Relaxed surfaces of Zn2SnGeN4 (Pmn21)

Miller indices refer to the conventional cell with roughly a = 6.6 Å, b = 5.8 Å, c = 5.4 Å. A slab's termination, or an adsorbate's site, needn't be the most stable one. Unless it was free, the lattice is the bulk crystal's, which may come from another functional.

A (010) slab with H added as an adsorbate (4 Ge, 1 H, 16 N, 4 Sn and 8 Zn atoms, net moment 0.3 μB), relaxed in r2SCAN with the first 20 atoms held:
33
Lattice="5.3348 0 0 0 6.4874 0 0 0 23.7911" pbc="T T F"
N 0.643 1.521 5.927
N 0.643 4.966 5.927
Zn 2.544 1.593 6.165
Zn 2.544 4.895 6.165
Ge 0.034 0 6.762
N 3.492 0 6.808
Sn 0.022 3.244 6.82
N 3.284 3.244 6.991
N 0.603 0 8.596
Sn 2.67 0 8.752
N 0.805 3.244 8.776
Ge 2.657 3.244 8.797
Zn 0.022 1.617 9.673
N 3.312 1.733 9.673
N 3.312 4.755 9.673
Zn 0.022 4.871 9.673
N 0.645 1.511 11.618
Zn 2.69 1.627 11.618
Zn 2.69 4.861 11.618
N 0.645 4.976 11.618
Ge 0.003 6.485 12.494
Sn 0.025 3.247 12.552
N 3.477 6.476 12.552
N 3.286 3.261 12.742
N 0.614 6.483 14.306
Sn 2.677 0.042 14.459
N 0.828 3.235 14.516
Ge 2.69 3.164 14.508
Zn 5.244 1.631 15.213
Zn 0.042 4.86 15.328
N 3.322 1.714 15.429
N 3.353 4.74 15.383
H 3.027 4.724 16.351

A (010) slab (4 Ge, 16 N, 4 Sn and 8 Zn atoms), relaxed in HSE06+D4 with the first 20 atoms held:
32
Lattice="5.3348 0 0 0 6.4874 0 0 0 23.7911" pbc="T T F"
N 0.643 1.521 5.927
N 0.643 4.966 5.927
Zn 2.544 1.593 6.165
Zn 2.544 4.895 6.165
Ge 0.034 0 6.762
N 3.492 0 6.808
Sn 0.022 3.244 6.82
N 3.284 3.244 6.991
N 0.603 0 8.596
Sn 2.67 0 8.752
N 0.805 3.244 8.776
Ge 2.657 3.244 8.797
Zn 0.022 1.617 9.673
N 3.312 1.733 9.673
N 3.312 4.755 9.673
Zn 0.022 4.871 9.673
N 0.645 1.511 11.618
Zn 2.69 1.627 11.618
Zn 2.69 4.861 11.618
N 0.645 4.976 11.618
N 3.48 0 12.499
Ge 5.326 0 12.478
Sn 0.004 3.244 12.51
N 3.286 3.244 12.671
N 0.627 0 14.269
Sn 2.69 0 14.43
N 0.827 3.244 14.435
Ge 2.7 3.244 14.484
Zn 5.217 1.651 15.088
Zn 5.217 4.836 15.088
N 3.31 1.719 15.303
N 3.31 4.768 15.303

A (010) slab with H added as an adsorbate (4 Ge, 1 H, 16 N, 4 Sn and 8 Zn atoms, net moment 1 μB), relaxed in HSE06+D4 with the first 20 atoms held:
33
Lattice="5.3348 0 0 0 6.4874 0 0 0 23.7911" pbc="T T F"
N 0.643 1.521 5.927
N 0.643 4.966 5.927
Zn 2.544 1.593 6.165
Zn 2.544 4.895 6.165
Ge 0.034 0 6.762
N 3.492 0 6.808
Sn 0.022 3.244 6.82
N 3.284 3.244 6.991
N 0.603 0 8.596
Sn 2.67 0 8.752
N 0.805 3.244 8.776
Ge 2.657 3.244 8.797
Zn 0.022 1.617 9.673
N 3.312 1.733 9.673
N 3.312 4.755 9.673
Zn 0.022 4.871 9.673
N 0.645 1.511 11.618
Zn 2.69 1.627 11.618
Zn 2.69 4.861 11.618
N 0.645 4.976 11.618
Sn 0.032 3.253 12.547
Ge 0.008 6.483 12.487
N 3.488 6.475 12.517
N 3.307 3.256 12.689
N 0.636 6.471 14.252
Sn 2.681 0.017 14.412
Ge 2.693 3.163 14.447
N 0.84 3.236 14.461
Zn 5.26 1.618 15.153
N 3.336 1.699 15.321
N 3.362 4.729 15.287
Zn 0.108 4.873 15.466
H 3.008 4.72 16.244

A (010) slab with H added as an adsorbate (4 Ge, 1 H, 16 N, 4 Sn and 8 Zn atoms), relaxed in HSE06+D4 with the first 20 atoms held:
33
Lattice="5.3348 0 0 0 6.4874 0 0 0 23.7911" pbc="T T F"
N 0.643 1.521 5.927
N 0.643 4.966 5.927
Zn 2.544 1.593 6.165
Zn 2.544 4.895 6.165
Ge 0.034 0 6.762
N 3.492 0 6.808
Sn 0.022 3.244 6.82
N 3.284 3.244 6.991
N 0.603 0 8.596
Sn 2.67 0 8.752
N 0.805 3.244 8.776
Ge 2.657 3.244 8.797
Zn 0.022 1.617 9.673
N 3.312 1.733 9.673
N 3.312 4.755 9.673
Zn 0.022 4.871 9.673
N 0.645 1.511 11.618
Zn 2.69 1.627 11.618
Zn 2.69 4.861 11.618
N 0.645 4.976 11.618
Sn 0.025 3.246 12.52
Ge 0.006 6.486 12.478
N 3.487 6.475 12.537
N 3.301 3.261 12.713
N 0.627 0 14.275
Sn 2.68 0.046 14.425
N 0.835 3.237 14.462
Ge 2.692 3.167 14.463
Zn 5.253 1.638 15.183
N 3.349 4.744 15.327
Zn 0.043 4.859 15.27
N 3.325 1.718 15.366
H 3.046 4.728 16.299
